Relaxed crystal structures

SbTeI (C2/m), relaxed in vdW-DF3-opt2:
{"group": "C2/m", "cell": {"a": 13.718, "b": 4.243, "c": 9.22, "beta": 128.36}, "sites": [["Sb", "4i", 0.1337, 0, 0.252], ["Te", "4i", 0.1725, 0, 0.5958], ["I", "4i", 0.5827, 0, 0.8657]]}

MoTe2 (R3m), relaxed in vdW-DF3-opt2:
{"group": "R3m", "cell": {"a": 3.534, "c": 21.068}, "sites": [["Mo", "3a", 0, 0, 0], ["Te", "3a", 0, 0, 0.2474], ["Te", "3a", 0, 0, 0.4194]]}

ThTeSeI2 (C2/m), relaxed in vdW-DF3-opt2:
{"group": "C2/m", "cell": {"a": 7.642, "b": 14.111, "c": 7.459, "beta": 111.55}, "sites": [["Th", "4g", 0, 0.1408, 0], ["Se", "4i", 0.0926, 0, 0.317], ["Te", "4i", 0.3541, 0, 0.1762], ["I", "8j", 0.239, 0.1994, 0.742]]}

ThTe2I2 (P-1), relaxed in vdW-DF3-opt2:
{"group": "P-1", "cell": {"a": 7.68, "b": 8.071, "c": 8.148, "alpha": 88.57, "beta": 67.24, "gamma": 118.46}, "sites": [["Th", "2i", 0.1465, 0.2857, -0.003], ["Te", "2i", 0.8287, 0.9102, 0.3431], ["Te", "2i", 0.2398, 0.9679, 0.1151], ["I", "2i", 0.7486, 0.3428, 0.2575], ["I", "2i", 0.3296, 0.5158, 0.258]]}

ThTe2I2 (P-1), relaxed in vdW-DF3-opt2:
{"group": "P-1", "cell": {"a": 7.68, "b": 8.065, "c": 8.931, "alpha": 56.99, "beta": 94.44, "gamma": 118.38}, "sites": [["Th", "2i", 0.1392, 0.2827, 0.0029], ["Te", "2i", 0.9189, 0.7468, 0.3432], ["Te", "2i", 0.2721, 0.9169, 0.1152], ["I", "2i", 0.814, 0.2261, 0.258], ["I", "2i", 0.4061, 0.3999, 0.2574]]}

Mg2PtTe2I4 (P-3m1), relaxed in vdW-DF3-opt2:
{"group": "P-3m1", "cell": {"a": 4.081, "c": 19.643}, "sites": [["Pt", "1a", 0, 0, 0], ["Te", "2d", "1/3", "2/3", 0.069], ["I", "2d", "2/3", "1/3", 0.2384], ["Mg", "2c", 0, 0, 0.3251], ["I", "2d", "1/3", "2/3", 0.4118]]}

Cd2PtTe2Br4 (P-3m1), relaxed in vdW-DF3-opt2:
{"group": "P-3m1", "cell": {"a": 4.005, "c": 18.329}, "sites": [["Pt", "1a", 0, 0, 0], ["Te", "2d", "1/3", "2/3", 0.076], ["Br", "2d", "2/3", "1/3", 0.2448], ["Cd", "2c", 0, 0, 0.331], ["Br", "2d", "1/3", "2/3", 0.4165]]}

Ca2PtTe2Cl4 (P-3m1), relaxed in vdW-DF3-opt2:
{"group": "P-3m1", "cell": {"a": 4.027, "c": 17.646}, "sites": [["Pt", "1a", 0, 0, 0], ["Te", "2d", "1/3", "2/3", 0.0783], ["Cl", "2d", "2/3", "1/3", 0.2563], ["Ca", "2c", 0, 0, 0.3369], ["Cl", "2d", "1/3", "2/3", 0.4176]]}

Cd2PtTe2Br4 (R-3m), relaxed in vdW-DF3-opt2:
{"group": "R-3m", "cell": {"a": 4.003, "c": 55.286}, "sites": [["Pt", "3a", 0, 0, 0], ["Te", "6c", 0, 0, 0.3585], ["Br", "6c", 0, 0, 0.7487], ["Cd", "6c", 0, 0, 0.4439], ["Br", "6c", 0, 0, 0.139]]}

Zn2PtTe2I4 (P-3m1), relaxed in vdW-DF3-opt2:
{"group": "P-3m1", "cell": {"a": 4.029, "c": 19.277}, "sites": [["Pt", "1a", 0, 0, 0], ["Te", "2d", "1/3", "2/3", 0.0717], ["I", "2d", "2/3", "1/3", 0.2407], ["Zn", "2c", 0, 0, 0.3259], ["I", "2d", "1/3", "2/3", 0.4107]]}
